Relaxed structures from a DFT study of interstitial O near the interface of amorphous HfO2 on amorphous InGaZn4O7

They can include metastable forms and reference structures, such as a clean host or a free molecule. Learned potentials proposed many of the starting structures, and made any amorphous part.

A periodic cell (Ga22Hf80In22O315Zn88), relaxed in HSE06:
527
Lattice="11 11 0 -11 11 0 0 0 26.5684" pbc="T T T"
O -6.611 8.597 0.122
O 4.387 8.601 0.1
O -0.052 7.109 0.545
O -0.053 18.112 0.544
O 2.94 6.468 0.632
O 2.941 17.47 0.642
In 1.516 2.509 0.818
In 1.474 13.511 0.842
O -4.229 8.953 0.913
O 6.76 8.956 0.912
O -1.287 9.488 0.887
O -1.287 20.497 0.878
Zn 0.152 10.786 1.045
Zn 0.162 21.787 1.04
Zn -3.66 7.088 1.101
Zn -3.659 18.097 1.101
O -4.839 5.535 1.315
O -4.832 16.541 1.315
O 1.294 4.463 1.424
Zn -8.145 8.364 1.425
Zn 2.859 8.364 1.413
Zn -5.081 12.774 1.412
Zn 5.9 12.776 1.411
O -9.147 9.956 1.507
O 1.866 9.965 1.451
O -5.828 10.961 1.521
O 5.157 10.965 1.499
O 1.291 15.47 1.463
In -3.017 10.493 1.573
In 7.974 10.495 1.562
O -0.113 1.588 1.995
Zn 4.422 6.04 1.951
O -0.125 12.577 2.02
Zn 4.416 17.029 1.964
Zn 3.317 11.065 2.146
Zn -0.833 7.912 2.176
Zn -7.673 11.051 2.153
Zn -0.825 18.922 2.176
O -3.166 12.412 2.295
O 7.831 12.422 2.267
O -8.35 12.862 2.44
Zn -5.463 9.139 2.504
Zn 5.52 9.146 2.498
O 2.63 12.869 2.466
O -5.559 14.197 2.602
O 5.409 14.207 2.589
Ga -1.685 2.352 2.738
O -2.105 4.111 2.676
Zn -4.084 4.355 2.697
O -2.09 15.113 2.675
Zn -4.069 15.366 2.691
O -2.57 7.23 2.778
Ga -1.688 13.352 2.761
O -2.562 18.232 2.775
O -6.776 7.807 2.868
O 4.21 7.807 2.862
Zn 1.484 5.164 3.168
Zn 1.485 16.17 3.205
O 3.466 5.4 3.567
O 0.122 6.494 3.647
O -3.955 9.944 3.574
O 7.043 9.948 3.566
O 3.465 16.419 3.613
Zn 0.998 1.829 3.689
Zn 0.995 12.85 3.716
In -7.248 14.207 3.707
In 3.746 14.205 3.73
O 0.125 17.504 3.659
O -0.741 9.163 3.921
O -0.741 20.166 3.92
O -7.014 10.577 4.014
O 3.982 10.588 4.003
In -1.956 5.69 4.111
In -1.94 16.692 4.112
O 1.733 3.513 4.391
Zn -2.784 8.659 4.411
Zn 8.207 8.65 4.396
Zn -5.218 11.227 4.39
Zn 5.78 11.21 4.408
O 1.741 14.53 4.433
O -1.038 1.871 4.479
O -1.03 12.879 4.5
O -3.907 4.871 4.62
Ga 3.593 7.021 4.594
O 2.185 8.365 4.578
O -3.889 15.874 4.613
Ga 3.628 18.052 4.594
O 2.192 19.348 4.6
Zn -0.856 10.941 4.717
Zn 10.126 10.939 4.718
Ga 0.408 7.94 4.761
Ga 0.403 18.95 4.774
O -5.984 13.074 5.033
O 5.02 13.073 5.045
O -9.721 11.302 5.084
O 1.279 11.311 5.095
Ga -8.262 10.03 5.173
Ga 2.738 10.037 5.165
Zn -4.622 14.358 5.472
Zn 6.367 14.364 5.498
O -2.716 7.185 5.66
O -5.942 7.395 5.695
O 5.043 7.377 5.676
O -2.711 18.189 5.657
O -0.961 4.95 5.844
O -0.942 15.957 5.85
Zn 1.037 4.67 5.851
Zn 1.061 15.683 5.912
Zn -1.437 3.049 6.076
Zn -4.475 6.143 6.077
O 2.379 6.075 6.132
O -2.097 10.429 6.109
O 8.904 10.433 6.126
Zn -1.422 14.061 6.096
Zn -4.471 17.149 6.051
O 2.385 17.089 6.279
O 6.006 10.837 6.394
O -4.987 10.864 6.387
Ga 1.192 1.346 6.634
O 0.098 7.931 6.57
O 0.084 18.938 6.578
Ga 1.199 12.348 6.653
O -3.224 13.429 6.732
O 7.772 13.419 6.743
Zn -5.641 8.992 6.752
Zn 5.319 8.952 6.789
Zn -6.323 12.329 6.771
Zn 4.686 12.309 6.781
O 0.467 2.99 6.895
O -7.699 9.51 6.889
O 3.287 9.516 6.884
Ga -3.31 11.522 6.937
O 0.479 13.994 6.924
O -5.635 15.498 6.863
O 5.368 15.518 6.898
Ga 7.675 11.505 6.955
In -1.539 6.567 7.307
Zn -0.807 9.576 7.343
In -1.526 17.564 7.305
Zn 3.714 5.327 7.377
O -8.144 12.134 7.395
O 2.865 12.135 7.408
Zn -0.816 20.572 7.364
Zn 1.996 7.691 7.499
Zn 3.716 16.308 7.493
Zn 1.998 18.67 7.556
O 0.13 0.297 7.712
O 0.12 11.301 7.714
O -3.367 5.539 7.989
O -3.362 16.535 7.957
O 6.25 8.337 8.409
O -4.663 8.362 8.363
In -4.429 14.689 8.417
In 6.595 14.669 8.429
Ga -8.327 10.477 8.473
Ga 2.682 10.476 8.493
O -5.768 13.049 8.512
O 5.258 13.031 8.512
O 3.462 6.863 8.637
Zn 0.628 3.896 8.684
O -0.338 5.574 8.716
O -1.622 8.405 8.718
O -3.301 11.284 8.748
Zn 0.653 14.892 8.721
O -0.308 16.58 8.713
O -1.621 19.405 8.749
O 1.476 9.109 8.847
O 7.689 11.26 8.766
O 1.471 20.107 8.844
O 2.586 4.157 8.886
O 2.621 15.162 8.909
O 3.509 17.914 8.851
Zn -7.681 13.383 9.212
Zn 3.337 13.368 9.219
Ga 0.262 0.943 9.436
Ga 0.269 11.93 9.448
Zn 4.52 8.302 9.549
Zn -6.365 8.38 9.486
In -4.257 6.477 9.606
O -6.802 10.28 9.607
O 4.207 10.255 9.635
Zn -5.247 11.55 9.597
Zn 5.759 11.538 9.631
In -4.234 17.507 9.562
O -0.306 2.609 9.803
In -3.305 9.365 9.79
In 7.727 9.369 9.833
O -8.938 11.804 9.829
O 2.067 11.801 9.834
O -0.308 13.596 9.811
O 5.367 15.914 10.036
O -5.646 15.978 10.029
In -0.094 8.943 10.233
In 3.278 5.581 10.344
In -0.062 19.967 10.284
Ga -0.723 5.934 10.449
O -0.865 10.878 10.378
O 10.129 10.917 10.393
Zn -2.755 12.395 10.425
O 7.392 14.133 10.41
O -3.655 14.162 10.395
In 3.318 16.535 10.448
Ga -0.697 16.948 10.445
Zn 8.279 12.358 10.458
O -2.54 17.134 10.844
O -2.566 6.117 10.872
O -4.919 8.009 10.861
O 6.338 8.041 10.907
O 0.505 7.157 11.022
O 4.101 13.103 11.046
O 0.56 18.146 11.028
O -4.091 11.012 11.086
O 6.928 11.01 11.128
O -6.953 13.18 11.065
O 3.741 7.448 11.298
Zn -5.452 14.441 11.371
Zn 5.588 14.365 11.36
O -2.075 8.881 11.464
In -7.666 11.053 11.545
O -1.968 19.901 11.504
Zn -2.549 4.278 11.642
In 3.385 10.992 11.562
Zn -2.552 15.293 11.599
O -0.53 4.575 11.703
O -0.548 15.578 11.69
Zn -0.228 2.633 11.759
Zn -0.227 13.644 11.769
O -9.392 9.863 11.938
O 1.634 9.901 11.992
O 3.711 17.967 12.028
Zn 2.056 8.018 12.112
O 2.34 15.623 12.079
Zn 2.056 19.004 12.145
O 2.465 4.823 12.156
Zn -1.579 10.642 12.213
Zn 9.487 10.64 12.28
O -1.924 12.628 12.274
O 9.111 12.613 12.327
Zn 2.755 2.813 12.406
Ga 5.199 8.005 12.401
Zn 2.759 13.682 12.397
Zn -2.725 7.403 12.513
Zn -2.714 18.422 12.493
Ga -5.837 7.985 12.571
O -6.286 9.777 12.568
O 4.789 9.787 12.72
Zn -4.632 10.821 12.934
O 1.059 1.904 12.96
Zn 6.458 10.806 13.005
O 1.028 12.877 12.979
Zn 0.602 16.454 13.041
Zn 0.594 5.462 13.058
O 5.174 15.031 13.174
O -5.839 15.069 13.214
O -4.463 7.051 13.412
O 6.531 7.134 13.441
O -7.255 11.971 13.475
O 3.734 12.008 13.455
O -2.813 15.126 13.522
O -2.794 4.12 13.566
Zn 3.501 16.113 13.636
O 1.322 7.17 13.687
Zn -9.903 10.89 13.701
Zn 1.045 10.883 13.702
O 1.398 18.138 13.744
O -4.462 12.645 13.796
O 6.582 12.645 13.826
Ga -2.737 13.3 13.846
Zn 3.526 5.099 13.865
O -1.514 6.678 13.88
O 3.984 7.497 13.897
O -0.815 10.007 13.856
Ga 8.307 13.296 13.895
Zn -4.478 16.174 13.928
O -1.479 17.682 13.864
O -0.743 21.001 13.935
Zn -4.483 5.118 13.968
Zn -0.322 8.147 14.25
O -3.843 9.624 14.282
O 7.289 9.626 14.346
Zn -0.265 19.111 14.329
O 2.942 3.218 14.413
O 2.972 14.237 14.41
O -0.06 4.304 14.64
Zn -6.902 10.29 14.601
Zn 4.026 10.386 14.632
O -0.044 15.278 14.601
O -6.467 8.218 14.687
Hf -6.19 13.257 14.705
Hf 4.837 13.295 14.677
O -8.779 9.74 14.883
O 2.202 9.74 14.935
Hf 1.115 2.697 15.001
O 4.54 8.229 15.016
Hf 1.157 13.712 14.983
O -1.711 12.536 15.165
O 9.366 12.579 15.221
Hf -1.718 5.29 15.349
Hf -1.71 16.247 15.301
Hf 2.429 7.694 15.42
Hf -2.266 10.367 15.363
O 3.112 16.776 15.443
Hf 2.593 18.73 15.38
Hf -4.498 7.871 15.518
Hf 6.696 7.885 15.543
Hf 8.852 10.358 15.46
O 2.937 5.748 15.632
O -3.74 5.924 15.618
O -10.003 11.848 15.587
O 0.985 11.874 15.594
O -3.704 16.905 15.587
O -6.224 11.713 16.038
O 4.786 11.736 16.013
O 5.105 14.805 16.047
O 0.548 7.9 16.09
O -2.552 8.385 16.11
O -5.958 14.795 16.08
O 0.667 18.952 16.126
O -2.814 3.798 16.238
O -2.824 14.763 16.201
O -2.429 19.356 16.16
O -0.745 10.011 16.586
O -3.461 11.474 16.568
O 7.588 11.488 16.584
O 1.804 3.278 16.827
O 1.832 14.33 16.816
O -0.697 20.998 16.768
Hf -9.643 10.256 16.872
Hf 1.303 10.296 16.888
O -5.626 6.579 17.02
O 5.466 6.574 17.041
O -5.133 9.114 17.015
O 5.888 9.131 16.957
O -8.054 8.764 17.141
Hf 3.374 15.66 17.137
O -1.19 16.998 17.067
Hf 3.344 4.609 17.247
O -1.212 6.053 17.15
O 2.824 8.727 17.226
Hf -2.269 13.092 17.216
Hf 8.743 13.128 17.247
Hf -4.415 4.74 17.38
Hf -0.96 8.07 17.443
Hf -4.404 15.743 17.364
Hf -0.777 18.95 17.545
Hf -5.152 11.079 17.683
Hf 5.858 11.091 17.656
O -0.758 14.501 18.041
O -0.757 3.536 18.069
Hf 4.488 7.929 18.135
O -9.08 11.691 18.098
O 1.942 11.712 18.084
Hf -6.526 7.939 18.186
O -0.874 1.057 18.342
O -0.86 12.026 18.293
O -3.741 13.872 18.331
O 7.227 13.865 18.332
O 2.961 17.244 18.344
O 3.031 6.238 18.446
Hf 0.888 2.297 18.526
Hf 0.892 13.309 18.517
O -6.079 15.283 18.54
O 4.867 15.269 18.503
O 0.292 9.387 18.629
O -3.297 16.837 18.738
O 0.56 20.223 18.655
O -3.337 5.827 18.763
O -2.278 8.669 18.921
O 4.72 9.889 18.919
O -2.17 19.646 18.948
O -6.291 9.898 18.982
O -3.523 11.28 19.032
O 7.445 11.264 19.045
O 2.336 3.811 19.195
Hf -1.454 5.124 19.204
O -5.894 12.502 19.225
O 5.076 12.493 19.204
O 2.292 14.807 19.218
Hf -1.428 16.097 19.173
O 0.17 17.654 19.193
O 0.313 6.847 19.364
Hf -1.656 10.608 19.577
Hf 9.297 10.615 19.588
O -5.386 7.43 19.844
O 5.612 7.449 19.822
Hf 1.833 5.669 20.143
Hf 4.155 14.223 20.087
Hf -6.785 14.253 20.117
Hf 1.802 16.671 20.084
Hf -3.357 7.681 20.299
Hf 7.663 7.663 20.273
Hf -3.782 12.994 20.319
Hf 7.167 12.99 20.325
O -2.376 3.643 20.377
Hf 1.039 8.746 20.364
O -2.344 14.612 20.388
O 0.605 2.034 20.527
Hf 4.341 10.951 20.534
O 0.62 12.975 20.513
Hf 1.142 19.895 20.482
O 2.384 10.281 20.566
O -8.588 10.412 20.632
Hf -6.62 11.006 20.579
O -0.085 4.672 20.749
O 2.714 18.57 20.656
O 2.678 7.539 20.777
O -0.069 15.646 20.756
O -2.027 6.406 20.939
O -2.021 12.111 20.859
O 8.941 12.135 20.858
O -2.044 17.375 20.95
O -0.161 21.383 21.035
O -0.138 10.314 21.051
O -5.081 14.418 21.127
O 5.863 14.413 21.11
O 3.315 12.642 21.167
O -7.64 12.715 21.191
O 3.53 15.973 21.19
O 3.541 4.939 21.257
O -2.663 9.504 21.296
O 8.328 9.521 21.284
O 6.128 11.52 21.433
O -4.832 11.527 21.457
Hf -1.031 2.75 21.574
Hf -0.986 13.727 21.578
Hf -6.321 7.384 21.681
Hf 4.695 7.363 21.677
Hf 1.572 11.691 21.839
O -6.284 9.445 21.89
O 4.721 9.428 21.864
Hf -9.411 11.833 21.878
O -0.057 18.965 22.044
O -0.041 7.953 22.061
O 6.715 7.968 22.144
O -4.3 7.97 22.166
O 1.38 16.92 22.315
O 1.379 5.858 22.36
Hf -0.805 5.899 22.488
Hf -0.803 16.873 22.468
O -5.28 5.88 22.642
O 5.762 5.877 22.641
Hf -4.396 10.022 22.713
Hf 6.602 10.022 22.686
O -3.15 13.527 22.693
O 7.826 13.539 22.665
O 1.661 3.105 22.903
Hf -1.108 9.846 22.858
O -0.165 12.136 22.945
Hf -1.101 20.865 22.852
O -0.176 1.133 22.98
O -9.448 9.696 22.97
O 1.584 9.715 23.015
O 1.717 14.229 22.955
Hf -4.465 15.059 22.996
Hf 6.509 15.066 22.971
Hf 2.926 15.66 23.136
O -0.734 3.935 23.211
Hf 2.871 4.551 23.167
O -0.709 14.926 23.21
O -2.747 5.483 23.437
O 3.601 7.315 23.383
Hf 1.574 7.682 23.421
O 3.549 18.278 23.361
O 8.28 10.882 23.55
O -2.728 16.47 23.464
Hf 1.513 18.68 23.459
O -2.717 10.862 23.569
O -6.4 14.459 23.631
O 4.597 14.477 23.629
O -2.155 8.241 23.776
O -8.533 11.912 23.757
O 2.352 11.97 23.782
O -2.158 19.266 23.78
Hf -3.9 7.073 24.104
Hf -3.889 18.077 24.088
O 5.718 11.602 24.23
O -5.277 11.591 24.254
Hf 0.452 2.466 24.521
O -0.029 6.724 24.471
O -4.935 8.891 24.5
O 6.077 8.898 24.481
Hf 0.53 13.453 24.491
O -0.053 17.716 24.48
Hf 7.718 12.49 24.639
Hf -3.237 12.491 24.651
O 2.459 5.655 24.833
O -0.25 9.69 24.764
Hf 4.045 12.868 24.846
O 2.435 16.678 24.848
O -0.225 20.677 24.754
Zn -1.911 4.148 24.903
Hf -6.921 12.847 24.862
Zn -1.871 15.123 24.902
Hf -9.161 10.421 24.972
Hf 1.825 10.41 25.005
O -3.836 14.549 24.986
O 7.149 14.568 24.961
O -1.504 2.1 25.139
O -1.46 13.086 25.117
O 5.604 6.11 25.25
O -5.413 6.114 25.252
O 2.123 8.385 25.26
O 2.15 19.418 25.26
O 2.361 2.915 25.511
Hf -7.108 7.149 25.463
Hf 3.907 7.138 25.457
Hf -1.144 8.09 25.638
O 2.385 13.904 25.581
Hf -1.157 19.098 25.643
O -0.053 4.126 25.723
O 3.658 11.009 25.743
O -0.021 15.095 25.74
O -7.348 11.014 25.796
O -2.809 6.993 25.906
O -2.814 18.007 25.906
O 0.823 0.883 26.026
Hf 5.552 10.17 26.048
O 0.82 11.88 26.049
Hf -5.445 10.168 26.074
O -3.727 11.383 26.323
O 7.273 11.368 26.301
Zn -5.106 15.393 26.268
Zn 5.881 15.39 26.263
Hf 1.082 5.648 26.373
O -5.935 13.61 26.401
O 5.088 13.591 26.372
Hf 1.077 16.632 26.398
